Relaxed point defects in Bi2O2S (Pnnm)

Each is one defect in a periodic cell, named by the atoms that it adds and removes. Nearby atoms may have rearranged, and its site needn't be the most stable one. Unless it was free, the lattice is the bulk crystal's, which may come from another functional.

One interstitial Cl atom (Bi32ClO32S16, charge +1), loosely relaxed in r2SCAN:
81
Lattice="-7.8404 0 7.6979 -7.8404 0 -7.6979 0 -11.9647 0" pbc="T T T"
O -7.473 -8.952 -5.775
S -9.716 -5.983 -5.759
Bi -9.387 -10.14 -5.683
O -7.997 -3.031 -5.747
Bi -6.1 -1.827 -5.697
O -5.532 -8.88 -3.897
Bi -7.366 -7.64 -3.882
S -3.853 -11.963 -3.772
O -9.467 -8.899 -3.825
Bi -11.293 -7.64 -3.799
Bi -8.165 -4.329 -3.817
Bi -4.225 -4.314 -3.83
O -9.999 -3.088 -3.787
O -6.068 -3.064 -3.842
S -7.782 -0.007 -3.843
Bi -5.509 -10.135 -2.013
Bi -2.19 -1.83 -2.006
Bi -13.253 -10.208 -1.936
Bi -9.347 -10.211 -1.923
O -11.409 -8.984 -1.92
O -3.576 -8.982 -1.915
O -7.519 -8.934 -1.937
S -13.616 -5.98 -1.927
S -9.768 -5.995 -1.918
S -5.839 -5.977 -1.926
O -11.964 -3 -1.921
O -8.077 -3.038 -1.908
O -4.112 -2.969 -1.903
Bi -10.071 -1.757 -1.862
Bi -6.228 -1.757 -1.931
Cl -15.46 -11.876 0.005
S -2.859 -11.838 0.011
O -13.374 -8.98 0
O -9.453 -8.956 0
O -5.554 -8.911 0.001
O -1.591 -8.909 -0.001
Bi -15.238 -7.72 0.006
Bi -11.306 -7.701 0.004
Bi -7.372 -7.67 0.004
Bi -3.465 -7.702 -0.001
Bi -12.062 -4.29 0.008
Bi -8.114 -4.268 0.011
Bi -0.307 -4.279 0.01
Bi -4.217 -4.231 0.009
O -6.114 -3.06 0.012
O -13.906 -3.006 0.016
O -10.01 -3.025 0.019
O -2.123 -3.034 0.013
S -7.926 -0.113 0.005
S -4.865 -0.112 0.012
S -11.716 -0.017 0.005
Bi -13.249 -10.213 1.927
Bi -9.348 -10.212 1.909
O -11.407 -8.985 1.928
O -3.575 -8.974 1.924
O -7.52 -8.934 1.947
S -13.611 -5.989 1.939
S -9.767 -5.995 1.938
S -5.84 -5.964 1.942
O -11.967 -3.005 1.95
O -8.072 -3.036 1.933
O -4.109 -2.97 1.922
Bi -10.073 -1.756 1.916
Bi -5.508 -10.124 2.002
Bi -6.223 -1.749 1.978
Bi -2.193 -1.818 2.054
S -3.853 -11.957 3.779
O -9.465 -8.899 3.827
Bi -11.29 -7.64 3.818
Bi -8.153 -4.328 3.835
O -9.997 -3.092 3.815
S -7.788 -0.017 3.848
O -5.531 -8.879 3.901
Bi -7.369 -7.643 3.896
Bi -4.228 -4.31 3.852
O -6.064 -3.058 3.874
Bi -9.394 -10.144 5.681
Bi -6.095 -1.831 5.745
O -7.475 -8.955 5.783
S -9.712 -5.987 5.767
O -7.995 -3.027 5.77

One interstitial Cl atom (Bi32ClO32S16, charge +3), loosely relaxed in r2SCAN:
81
Lattice="-7.8404 0 7.6979 -7.8404 0 -7.6979 0 -11.9647 0" pbc="T T T"
O -7.466 -8.966 -5.776
S -9.731 -5.976 -5.77
Bi -9.367 -10.118 -5.689
O -8.011 -3.016 -5.74
Bi -6.104 -1.826 -5.703
O -5.526 -8.873 -3.901
Bi -7.359 -7.622 -3.878
O -9.449 -8.906 -3.844
Bi -11.273 -7.633 -3.807
Bi -8.177 -4.341 -3.828
Bi -4.237 -4.301 -3.824
O -10.005 -3.087 -3.8
O -6.084 -3.047 -3.821
S -7.756 -0.023 -3.832
S -3.827 -11.963 -3.736
Bi -5.509 -10.12 -2.056
O -7.497 -8.944 -1.951
Bi -2.18 -1.837 -2.032
Bi -13.227 -10.221 -1.928
Bi -9.336 -10.208 -1.916
O -11.397 -8.985 -1.925
O -3.563 -9 -1.927
S -13.61 -5.99 -1.926
S -9.756 -6.002 -1.933
S -5.824 -5.995 -1.908
O -11.971 -3.006 -1.922
O -8.089 -3.026 -1.916
O -4.118 -2.928 -1.894
Bi -6.262 -1.772 -1.935
Bi -10.093 -1.76 -1.845
Cl -15.496 -11.906 0.017
S -2.919 -11.87 0.009
O -13.363 -8.974 -0.001
O -9.438 -8.959 -0.003
O -5.55 -8.954 -0.007
O -1.584 -8.935 -0.001
Bi -15.228 -7.721 -0.011
Bi -11.29 -7.699 -0.004
Bi -7.343 -7.665 -0.007
Bi -3.452 -7.703 -0.015
Bi -12.083 -4.299 0.018
Bi -8.127 -4.272 0.025
Bi -0.323 -4.278 0.021
Bi -4.214 -4.207 0.024
O -13.916 -3.014 0.024
O -10.013 -3.019 0.021
O -6.132 -3.036 0.022
O -2.125 -3.003 0.028
S -7.926 -0.122 -0.002
S -4.883 -0.083 -0.007
S -11.708 -0.015 0.004
Bi -13.24 -10.197 1.903
Bi -9.356 -10.201 1.89
O -11.39 -8.986 1.924
O -3.568 -9.002 1.921
S -13.621 -5.973 1.946
S -5.835 -5.972 1.925
O -8.079 -3.027 1.944
O -4.126 -2.928 1.927
Bi -10.094 -1.754 1.916
Bi -5.497 -10.106 2.022
O -7.49 -8.961 1.957
S -9.759 -5.983 1.953
O -11.97 -3.004 1.961
Bi -6.242 -1.77 1.995
Bi -2.181 -1.831 2.068
S -3.869 -11.933 3.757
O -9.447 -8.911 3.828
Bi -11.271 -7.632 3.812
Bi -8.156 -4.335 3.847
O -9.998 -3.085 3.84
O -5.526 -8.891 3.878
Bi -7.367 -7.643 3.884
Bi -4.234 -4.304 3.859
O -6.077 -3.046 3.87
S -7.796 -0.059 3.869
Bi -9.377 -10.137 5.668
O -7.473 -8.97 5.775
S -9.723 -5.993 5.783
O -8.015 -3.015 5.773
Bi -6.108 -1.829 5.758

One interstitial Cl atom (Bi32ClO32S16, atomic moments summing to 0.7 μB), loosely relaxed in r2SCAN:
81
Lattice="-7.8404 0 7.6979 -7.8404 0 -7.6979 0 -11.9647 0" pbc="T T T"
S -9.808 -5.969 -5.757
Bi -6.345 -1.811 -5.77
Bi -9.394 -10.081 -5.72
O -7.517 -8.85 -5.71
O -8.169 -3.088 -5.71
S -11.705 -11.877 -3.854
S -7.792 -11.902 -3.899
O -9.484 -8.895 -3.854
Bi -4.352 -4.246 -3.858
O -6.194 -3.006 -3.855
O -5.538 -8.881 -3.81
Bi -11.319 -7.619 -3.831
Bi -7.384 -7.634 -3.826
Bi -8.293 -4.267 -3.825
O -10.135 -3.027 -3.805
Bi -13.206 -10.163 -1.992
Bi -9.34 -10.221 -1.933
Bi -5.445 -10.183 -1.928
O -7.518 -8.967 -1.925
O -11.382 -8.929 -1.944
O -3.584 -8.938 -1.921
S -13.68 -5.986 -1.938
S -9.776 -5.978 -1.91
S -5.875 -5.968 -1.893
O -12.082 -2.976 -1.919
O -4.292 -2.98 -1.947
O -8.153 -2.937 -1.928
Bi -10.25 -1.725 -1.91
Bi -6.319 -1.695 -1.929
Bi -2.445 -1.732 -1.935
S -11.783 -11.942 0.003
S -7.846 -11.941 0
Cl -15.17 -10.863 0.004
O -9.472 -8.97 -0.001
O -5.557 -8.925 0
O -13.301 -8.842 0
O -1.652 -8.85 -0.002
Bi -15.169 -7.661 0.01
Bi -11.289 -7.669 0.006
Bi -7.402 -7.679 0.009
Bi -3.473 -7.626 0.004
Bi -12.179 -4.293 -0.009
Bi -0.489 -4.277 -0.013
Bi -8.257 -4.214 -0.012
Bi -4.397 -4.245 -0.009
O -14.02 -3.123 0.007
O -2.366 -3.091 0.002
O -10.11 -2.984 0.001
O -6.21 -2.954 -0.001
S -0.49 -1.076 -0.009
S -3.936 -0.033 -0.003
Bi -9.346 -10.216 1.915
Bi -5.444 -10.179 1.913
O -7.518 -8.97 1.934
O -3.584 -8.94 1.925
S -13.682 -5.987 1.936
S -9.782 -5.971 1.904
S -5.883 -5.957 1.901
O -12.082 -2.976 1.913
O -4.291 -2.978 1.938
O -8.152 -2.94 1.915
Bi -10.242 -1.725 1.92
Bi -6.32 -1.697 1.937
Bi -2.438 -1.736 1.94
Bi -13.206 -10.162 1.985
O -11.379 -8.93 1.95
O -5.537 -8.887 3.807
Bi -7.381 -7.64 3.846
Bi -8.288 -4.271 3.805
Bi -4.356 -4.248 3.84
O -10.131 -3.03 3.804
S -11.704 -11.879 3.856
S -7.804 -11.933 3.906
O -9.485 -8.898 3.851
Bi -11.317 -7.62 3.851
O -6.198 -3.005 3.851
Bi -9.395 -10.084 5.712
O -7.514 -8.862 5.715
O -8.163 -3.101 5.703
S -9.806 -5.97 5.759
Bi -6.352 -1.811 5.775

One interstitial Cl atom (Bi32ClO32S16, charge +2, atomic moments summing to 0.7 μB), loosely relaxed in r2SCAN:
81
Lattice="-7.8404 0 7.6979 -7.8404 0 -7.6979 0 -11.9647 0" pbc="T T T"
O -7.474 -8.958 -5.769
S -9.718 -5.981 -5.761
Bi -9.378 -10.126 -5.679
O -8.003 -3.027 -5.745
Bi -6.102 -1.828 -5.704
O -5.53 -8.875 -3.897
Bi -7.362 -7.631 -3.876
S -3.836 -11.952 -3.757
O -9.459 -8.904 -3.834
Bi -11.286 -7.638 -3.799
Bi -8.168 -4.335 -3.823
Bi -4.233 -4.31 -3.828
O -10 -3.089 -3.795
O -6.074 -3.056 -3.835
S -7.773 -0.007 -3.84
Bi -5.513 -10.121 -2.036
Bi -2.181 -1.846 -2.02
Bi -13.244 -10.215 -1.931
Bi -9.343 -10.21 -1.915
O -11.404 -8.985 -1.921
O -3.571 -8.991 -1.917
O -7.511 -8.935 -1.941
S -13.611 -5.988 -1.93
S -9.76 -6 -1.929
S -5.83 -5.974 -1.918
O -11.969 -3.002 -1.923
O -8.079 -3.031 -1.914
O -4.114 -2.951 -1.899
Bi -10.086 -1.757 -1.862
Bi -6.245 -1.775 -1.942
Cl -15.48 -11.899 0.008
S -2.89 -11.856 0.007
O -13.371 -8.982 0.001
O -9.446 -8.955 0
O -5.554 -8.927 0
O -1.588 -8.925 0.001
Bi -15.234 -7.726 0.002
Bi -11.298 -7.7 0.005
Bi -7.366 -7.668 0.002
Bi -3.46 -7.707 -0.002
Bi -12.068 -4.294 0.01
Bi -8.124 -4.27 0.014
Bi -0.315 -4.282 0.013
Bi -4.219 -4.225 0.015
O -13.91 -3.011 0.016
O -10.013 -3.02 0.017
O -6.121 -3.046 0.014
O -2.122 -3.019 0.015
S -7.922 -0.107 0.002
S -4.863 -0.096 0.003
S -11.712 -0.023 0.006
Bi -13.242 -10.211 1.923
Bi -9.345 -10.21 1.904
O -11.401 -8.986 1.929
O -3.573 -8.989 1.924
S -13.616 -5.982 1.944
S -9.766 -5.989 1.946
S -5.835 -5.963 1.936
O -8.075 -3.03 1.937
O -4.116 -2.951 1.923
Bi -10.086 -1.753 1.914
Bi -5.513 -10.111 2.022
O -7.507 -8.941 1.952
O -11.969 -3.004 1.952
Bi -6.236 -1.764 1.986
Bi -2.186 -1.832 2.066
S -3.851 -11.95 3.769
O -9.457 -8.905 3.832
Bi -11.281 -7.638 3.816
Bi -8.156 -4.331 3.836
Bi -4.235 -4.311 3.848
O -9.996 -3.086 3.83
O -5.531 -8.884 3.892
Bi -7.37 -7.639 3.895
O -6.071 -3.053 3.87
S -7.777 -0.013 3.852
Bi -9.383 -10.139 5.67
O -7.475 -8.962 5.779
S -9.717 -5.989 5.774
O -8.005 -3.022 5.767
Bi -6.099 -1.83 5.75

One interstitial P atom (Bi32O32PS16, charge -1), loosely relaxed in r2SCAN:
81
Lattice="-7.8404 0 7.6979 -7.8404 0 -7.6979 0 -11.9647 0" pbc="T T T"
O -7.528 -8.992 -5.791
O -8.123 -2.97 -5.786
Bi -9.44 -10.141 -5.703
Bi -6.204 -1.789 -5.676
S -7.849 -0.043 -3.939
O -9.49 -8.882 -3.821
O -5.567 -8.904 -3.817
Bi -11.343 -7.667 -3.827
Bi -7.391 -7.682 -3.831
Bi -8.231 -4.284 -3.826
Bi -4.3 -4.312 -3.813
O -10.063 -3.041 -3.828
S -3.951 -0.052 -3.847
O -6.152 -3.137 -3.734
Bi -13.288 -10.212 -1.92
Bi -9.408 -10.206 -1.891
Bi -5.493 -10.211 -1.942
O -7.528 -8.974 -1.922
O -3.634 -8.964 -1.927
O -11.379 -8.9 -1.91
S -13.682 -5.991 -1.932
S -9.731 -5.956 -1.933
S -5.866 -6.025 -1.908
S -1.964 -5.98 -1.903
O -11.976 -3.034 -1.917
O -8.13 -2.988 -1.906
O -4.217 -3.036 -1.898
Bi -10.142 -1.761 -1.928
Bi -6.226 -1.767 -1.881
Bi -2.374 -1.741 -1.915
P -14.545 -11.871 0.007
S -7.821 -11.923 0.008
S -11.53 -11.758 0.015
O -5.576 -8.97 -0.002
O -13.351 -8.854 -0.002
O -9.466 -8.939 -0.005
O -1.666 -8.925 0.001
Bi -15.255 -7.705 0.008
Bi -11.337 -7.667 0.001
Bi -7.395 -7.682 0
Bi -3.491 -7.682 0.001
Bi -12.134 -4.281 0.016
Bi -8.241 -4.265 0.015
Bi -4.266 -4.276 0.014
Bi -0.373 -4.24 0.011
O -13.96 -3.083 0.02
O -2.263 -3.055 0.013
O -10.065 -2.991 0.02
O -6.157 -3.032 0.019
S -4.107 -0.147 0.005
S -0.921 -0.131 0.014
Bi -13.262 -10.219 1.899
Bi -9.402 -10.208 1.87
Bi -5.503 -10.208 1.922
O -7.527 -8.973 1.924
O -3.636 -8.966 1.936
O -11.371 -8.895 1.91
S -13.667 -6 1.945
S -9.727 -5.962 1.946
S -5.857 -6.034 1.926
S -1.954 -5.983 1.92
O -11.977 -3.031 1.942
O -8.131 -2.983 1.935
O -4.209 -3.036 1.925
Bi -6.212 -1.769 1.933
Bi -10.144 -1.76 1.971
Bi -2.356 -1.741 1.974
O -9.492 -8.881 3.824
O -5.57 -8.898 3.815
Bi -11.343 -7.664 3.831
Bi -7.389 -7.668 3.829
Bi -4.3 -4.314 3.841
O -6.154 -3.142 3.756
Bi -8.229 -4.27 3.855
O -10.067 -3.034 3.863
S -3.954 -0.071 3.869
S -7.822 -0.014 3.958
Bi -9.432 -10.148 5.682
Bi -6.197 -1.794 5.73
O -7.527 -8.989 5.801
O -8.123 -2.965 5.809

One interstitial P atom (Bi32O32PS16, charge +1), loosely relaxed in r2SCAN:
81
Lattice="-7.8404 0 7.6979 -7.8404 0 -7.6979 0 -11.9647 0" pbc="T T T"
O -7.542 -9.813 -6.457
Bi -9.753 -10.256 -5.788
O -8.208 -3.047 -5.732
Bi -6.386 -1.754 -5.68
O -9.453 -8.953 -4.023
S -11.725 -11.929 -3.854
O -5.558 -8.934 -3.86
Bi -4.319 -4.222 -3.869
S -7.94 -0.172 -3.875
Bi -11.262 -7.64 -3.85
Bi -8.282 -4.298 -3.826
O -10.14 -3.063 -3.774
O -6.186 -3.02 -3.829
S -3.886 -0.012 -3.814
Bi -7.258 -7.596 -3.722
Bi -13.253 -10.191 -1.952
Bi -9.387 -10.199 -1.969
O -11.308 -8.919 -1.969
S -5.917 -6.056 -2.025
S -9.705 -6.03 -1.968
Bi -5.469 -10.198 -1.892
O -3.622 -8.965 -1.937
O -7.521 -8.925 -1.944
S -1.989 -5.963 -1.917
O -8.14 -2.986 -1.907
O -4.272 -3.005 -1.918
O -12.089 -2.936 -1.886
Bi -2.428 -1.75 -1.893
Bi -10.172 -1.739 -1.918
Bi -6.306 -1.727 -1.911
S -13.76 -6 -1.832
S -7.764 -11.904 0.033
S -11.47 -11.742 0.007
O -9.404 -8.954 -0.038
O -5.612 -8.935 -0.011
O -1.783 -8.921 0.037
O -13.232 -8.832 -0.044
Bi -15.102 -7.696 -0.03
Bi -11.262 -7.666 -0.033
Bi -7.449 -7.665 -0.004
Bi -3.521 -7.641 -0.028
Bi -0.455 -4.272 0.023
Bi -12.204 -4.219 0.046
O -14.057 -3.03 0.02
O -10.082 -2.981 0.023
O -6.194 -2.968 0.028
O -2.329 -3.032 0.014
S -4.005 -0.005 0.039
Bi -8.23 -4.221 0.055
Bi -4.313 -4.219 0.07
S -0.589 -0.526 0.076
P -14.842 -11.065 0.299
Bi -9.298 -10.214 1.877
Bi -5.561 -10.166 1.944
O -11.222 -8.862 1.918
O -7.523 -8.894 1.937
O -3.707 -8.913 1.926
S -13.708 -5.941 1.922
S -2.074 -5.876 1.905
O -12.062 -2.923 1.922
O -8.134 -2.933 1.945
Bi -10.189 -1.719 1.931
Bi -6.286 -1.664 1.921
Bi -12.866 -10.37 2.037
S -9.802 -5.877 1.958
S -5.952 -5.873 1.959
O -4.264 -3.018 1.968
Bi -2.386 -1.75 2.047
Bi -11.269 -7.636 3.846
Bi -8.288 -4.247 3.845
O -10.115 -2.993 3.847
S -7.766 -11.879 3.917
O -9.454 -8.903 3.91
O -5.575 -8.858 3.855
Bi -7.377 -7.609 3.888
Bi -4.371 -4.259 3.86
O -6.188 -2.977 3.908
Bi -9.396 -10.112 5.74
O -7.519 -8.876 5.805
O -8.177 -2.981 5.784
Bi -6.296 -1.798 5.766

One interstitial P atom (Bi32O32PS16, charge +3), loosely relaxed in r2SCAN:
81
Lattice="-7.8404 0 7.6979 -7.8404 0 -7.6979 0 -11.9647 0" pbc="T T T"
Bi -9.466 -10.179 -5.78
O -7.565 -8.974 -5.793
O -8.151 -3 -5.782
Bi -6.344 -1.759 -5.672
S -4.021 -11.958 -3.912
S -11.707 -11.887 -3.89
O -5.586 -8.971 -3.851
O -9.498 -8.927 -3.889
Bi -11.352 -7.707 -3.867
S -7.841 -0.102 -3.942
Bi -7.424 -7.739 -3.83
Bi -8.345 -4.255 -3.845
O -10.151 -2.969 -3.821
O -6.238 -2.985 -3.794
Bi -4.416 -4.237 -3.622
Bi -9.405 -10.279 -1.951
Bi -13.315 -10.188 -1.941
Bi -5.453 -10.204 -1.894
O -11.451 -8.969 -1.933
O -7.56 -8.992 -1.937
O -3.63 -8.953 -1.915
S -5.982 -5.847 -1.864
S -2.109 -5.845 -1.872
O -12.218 -3.096 -1.931
O -8.18 -2.925 -1.893
O -4.263 -2.888 -1.883
Bi -2.397 -1.663 -1.914
Bi -6.363 -1.611 -1.937
S -9.835 -5.973 -1.838
Bi -10.207 -1.771 -1.796
P -12.998 -3.997 -0.925
O -14.048 -3.097 -0.228
S -7.978 -0.059 -0.118
S -3.888 -11.867 0.014
S -11.71 -11.837 -0.005
O -9.495 -9.041 -0.021
O -13.401 -8.921 -0.034
O -5.592 -8.938 0.001
O -1.684 -8.89 0.014
Bi -11.35 -7.833 -0.023
Bi -7.485 -7.74 0.017
Bi -3.58 -7.662 -0.019
Bi -0.634 -4.292 -0.013
Bi -8.087 -4.213 -0.045
Bi -4.324 -4.205 -0.028
O -6.205 -2.954 -0.001
O -2.315 -2.928 -0.012
Bi -15.314 -7.765 0.053
O -10.073 -3.011 0.053
Bi -11.392 -4.719 0.901
Bi -13.286 -10.302 1.927
Bi -9.45 -10.264 1.894
Bi -5.408 -10.244 1.948
O -7.549 -9.05 1.937
O -11.447 -9.045 1.94
O -3.608 -8.948 1.917
S -5.823 -5.977 1.938
S -2.013 -5.864 1.916
O -8.163 -2.936 1.916
O -4.234 -2.882 1.873
Bi -6.325 -1.683 1.908
S -13.585 -6.04 1.97
O -12.079 -2.956 2.003
Bi -10.252 -1.664 2.003
Bi -2.359 -1.639 1.991
S -9.367 -6.412 2.12
Bi -4.356 -4.243 3.6
Bi -7.547 -7.748 3.734
O -5.537 -8.943 3.848
Bi -11.367 -7.725 3.814
Bi -8.237 -4.15 3.837
O -6.197 -2.948 3.764
S -7.93 -0.028 3.828
O -9.501 -8.999 3.869
O -10.135 -2.974 3.855
Bi -6.581 -1.411 5.632
O -8.216 -2.861 5.73
Bi -9.412 -10.202 5.824
O -7.558 -8.998 5.833
S -6.031 -5.582 5.783
S -7.859 -0.047 7.643

One interstitial P atom (Bi32O32PS16, charge +5), loosely relaxed in r2SCAN:
81
Lattice="-7.8404 0 7.6979 -7.8404 0 -7.6979 0 -11.9647 0" pbc="T T T"
O -7.768 -9.374 -6.101
O -8.13 -2.882 -5.792
Bi -6.195 -1.708 -5.669
Bi -9.652 -10.446 -5.437
O -5.623 -8.971 -3.863
Bi -8.209 -4.193 -3.876
O -6.154 -3.013 -3.871
S -3.96 -0.004 -3.879
O -9.502 -8.997 -3.81
Bi -11.313 -7.677 -3.85
Bi -4.233 -4.196 -3.843
O -10.093 -2.992 -3.844
S -7.889 -0.06 -3.764
Bi -7.376 -7.646 -3.68
Bi -13.157 -10.314 -2.03
O -3.61 -9.027 -1.965
S -5.909 -6.056 -2.027
Bi -5.512 -10.209 -1.908
O -11.461 -8.974 -1.883
O -7.518 -8.958 -1.882
S -9.758 -6.064 -1.927
S -13.657 -6.041 -1.906
S -2.055 -5.949 -1.908
O -8.131 -2.998 -1.932
O -4.194 -3.025 -1.931
O -12.028 -2.921 -1.929
Bi -10.106 -1.675 -1.906
Bi -6.291 -1.702 -1.853
Bi -2.408 -1.725 -1.938
Bi -9.405 -10.194 -1.845
S -11.688 -11.866 -0.005
S -15.625 -11.804 -0.006
P -15.632 -9.731 -0.014
O -1.604 -9.422 -0.009
O -14.005 -9.171 -0.019
O -9.437 -8.867 -0.003
O -5.523 -8.916 0.001
Bi -3.334 -7.823 0.002
Bi -7.35 -7.634 0.018
Bi -11.165 -7.528 0.004
Bi -15.036 -6.98 0.017
Bi -4.245 -4.261 -0.009
Bi -8.211 -4.244 -0.011
Bi -12.098 -4.099 0
Bi -0.392 -4.026 -0.007
O -6.17 -3.052 0.004
O -10.065 -2.985 0.001
O -2.287 -2.953 0.005
O -14.004 -2.914 -0.001
S -7.862 -0.115 0.002
S -4.066 -0.137 0.004
Bi -9.406 -10.192 1.836
Bi -5.503 -10.216 1.885
O -11.47 -8.964 1.878
O -7.52 -8.961 1.896
S -9.776 -6.053 1.918
S -13.651 -6.03 1.915
S -2.043 -5.954 1.904
O -8.132 -2.999 1.927
O -4.196 -3.029 1.93
O -12.03 -2.918 1.925
Bi -10.102 -1.674 1.924
Bi -6.287 -1.708 1.869
Bi -13.168 -10.298 2.013
O -3.602 -9.032 1.965
Bi -2.414 -1.724 1.954
S -5.924 -6.057 2.054
Bi -7.362 -7.664 3.719
O -9.518 -8.995 3.801
Bi -4.238 -4.203 3.833
O -10.094 -2.988 3.85
S -7.906 -0.062 3.753
O -5.608 -8.973 3.857
Bi -11.321 -7.669 3.859
Bi -8.206 -4.199 3.856
O -6.156 -3.023 3.879
S -3.947 -0.004 3.868
Bi -9.662 -10.45 5.417
Bi -6.192 -1.715 5.688
O -8.131 -2.883 5.784
O -7.779 -9.372 6.075

One interstitial P atom (Bi32O32PS16, atomic moments summing to 0.7 μB), loosely relaxed in r2SCAN:
81
Lattice="-7.8404 0 7.6979 -7.8404 0 -7.6979 0 -11.9647 0" pbc="T T T"
O -7.533 -8.996 -5.792
O -8.12 -2.977 -5.774
Bi -9.443 -10.136 -5.702
Bi -6.204 -1.8 -5.654
S -7.869 -0.043 -3.931
S -3.952 -0.026 -3.868
O -9.499 -8.893 -3.833
O -5.568 -8.924 -3.844
Bi -11.345 -7.655 -3.834
Bi -7.395 -7.685 -3.828
Bi -8.242 -4.285 -3.815
Bi -4.299 -4.325 -3.813
O -10.073 -3.041 -3.825
O -6.148 -3.136 -3.744
Bi -13.283 -10.199 -1.935
Bi -9.398 -10.211 -1.888
Bi -5.493 -10.22 -1.923
O -7.528 -8.972 -1.924
O -3.64 -8.964 -1.933
O -11.392 -8.915 -1.92
S -13.68 -5.996 -1.927
S -9.74 -5.965 -1.929
S -5.864 -6.032 -1.916
S -1.959 -5.981 -1.91
O -12.007 -3.007 -1.92
O -8.125 -2.988 -1.905
O -4.21 -3.026 -1.904
Bi -6.234 -1.765 -1.872
Bi -2.368 -1.766 -1.918
Bi -10.145 -1.749 -1.914
P -14.517 -11.868 0.023
S -7.812 -11.929 0.012
S -11.499 -11.788 0.001
O -5.575 -8.964 0
O -13.353 -8.86 -0.002
O -9.474 -8.939 -0.002
O -1.672 -8.927 -0.005
Bi -15.255 -7.715 -0.006
Bi -11.342 -7.671 -0.01
Bi -7.4 -7.689 0
Bi -3.492 -7.683 -0.004
Bi -12.145 -4.285 0.024
Bi -8.237 -4.256 0.015
Bi -4.27 -4.274 0.023
Bi -0.374 -4.236 0.021
O -13.965 -3.077 0.019
O -2.258 -3.051 0.012
O -10.069 -2.998 0.017
O -6.152 -3.027 0.014
S -4.093 -0.126 0.002
S -0.854 -0.13 -0.007
Bi -13.25 -10.179 1.929
Bi -9.386 -10.215 1.87
Bi -5.505 -10.205 1.913
O -7.524 -8.971 1.924
O -3.634 -8.965 1.939
O -11.396 -8.921 1.922
S -13.678 -5.995 1.94
S -9.74 -5.969 1.949
S -5.871 -6.001 1.936
S -1.958 -5.973 1.92
O -11.988 -3.028 1.949
O -8.116 -2.985 1.939
O -4.213 -3.027 1.933
Bi -6.225 -1.743 1.914
Bi -10.146 -1.76 1.955
Bi -2.35 -1.748 1.979
O -9.493 -8.883 3.822
O -5.568 -8.902 3.824
Bi -7.394 -7.672 3.83
Bi -11.328 -7.649 3.845
Bi -8.243 -4.279 3.844
Bi -4.287 -4.315 3.842
O -6.139 -3.088 3.817
O -10.072 -3.035 3.865
S -3.969 -0.082 3.874
S -7.817 -0.017 3.94
Bi -9.433 -10.152 5.677
Bi -6.194 -1.833 5.708
O -7.53 -8.994 5.793
O -8.113 -2.975 5.797

One interstitial P atom (Bi32O32PS16, charge +2, atomic moments summing to 0.6 μB), loosely relaxed in r2SCAN:
81
Lattice="-7.8404 0 7.6979 -7.8404 0 -7.6979 0 -11.9647 0" pbc="T T T"
O -7.571 -9.873 -6.444
S -5.893 -5.906 -5.781
O -8.189 -3.009 -5.735
Bi -6.329 -1.79 -5.653
O -9.464 -8.953 -4.028
O -5.555 -8.94 -3.895
Bi -11.252 -7.628 -3.854
Bi -4.308 -4.239 -3.864
S -11.737 -11.906 -3.848
Bi -8.292 -4.303 -3.828
O -10.147 -3.054 -3.784
O -6.174 -3.021 -3.839
S -7.922 -0.174 -3.85
Bi -7.261 -7.599 -3.74
Bi -13.197 -10.178 -1.979
Bi -9.361 -10.206 -1.984
O -11.312 -8.933 -1.968
O -7.514 -8.92 -1.955
S -5.924 -6.059 -2.035
S -9.717 -6.022 -1.972
Bi -5.469 -10.202 -1.891
O -3.634 -8.94 -1.943
S -1.973 -5.988 -1.912
O -8.143 -2.985 -1.908
O -4.256 -3.003 -1.924
O -12.09 -2.945 -1.887
Bi -2.412 -1.778 -1.916
Bi -10.177 -1.737 -1.902
Bi -6.321 -1.715 -1.906
S -13.772 -6.024 -1.815
Bi -15.072 -7.64 -0.074
S -7.768 -11.911 0.023
S -3.993 -11.917 0.038
S -11.493 -11.779 0.012
O -9.403 -8.957 -0.035
O -5.616 -8.938 -0.014
O -1.807 -8.939 0.047
O -13.234 -8.823 -0.036
Bi -11.252 -7.673 -0.032
Bi -7.447 -7.667 -0.002
Bi -3.526 -7.638 -0.023
Bi -0.439 -4.258 0.032
Bi -8.219 -4.225 0.05
O -14.048 -3.027 0.037
O -10.079 -2.983 0.027
O -6.195 -2.968 0.027
O -2.323 -3.02 0.023
Bi -12.189 -4.222 0.056
Bi -4.318 -4.213 0.069
S -0.572 -0.506 0.057
P -14.893 -11.028 0.292
Bi -1.979 -10.264 1.911
Bi -9.288 -10.234 1.879
Bi -5.57 -10.181 1.931
O -11.241 -8.882 1.931
O -7.521 -8.902 1.941
O -3.729 -8.906 1.933
S -2.087 -5.854 1.926
O -12.056 -2.931 1.935
O -8.137 -2.942 1.946
Bi -10.176 -1.717 1.93
Bi -6.305 -1.665 1.942
S -9.814 -5.876 1.966
S -5.96 -5.872 1.969
O -4.257 -3.012 1.97
Bi -2.38 -1.759 2.044
Bi -12.844 -10.335 2.052
Bi -11.262 -7.604 3.85
Bi -8.271 -4.261 3.838
Bi -4.351 -4.256 3.839
S -11.694 -11.92 3.878
S -7.792 -11.918 3.893
O -9.46 -8.89 3.902
O -5.574 -8.884 3.872
Bi -7.385 -7.64 3.895
O -10.108 -3 3.853
O -6.186 -2.981 3.908
Bi -9.461 -10.094 5.732
O -7.535 -8.913 5.822
O -8.168 -2.985 5.794
Bi -6.277 -1.8 5.765
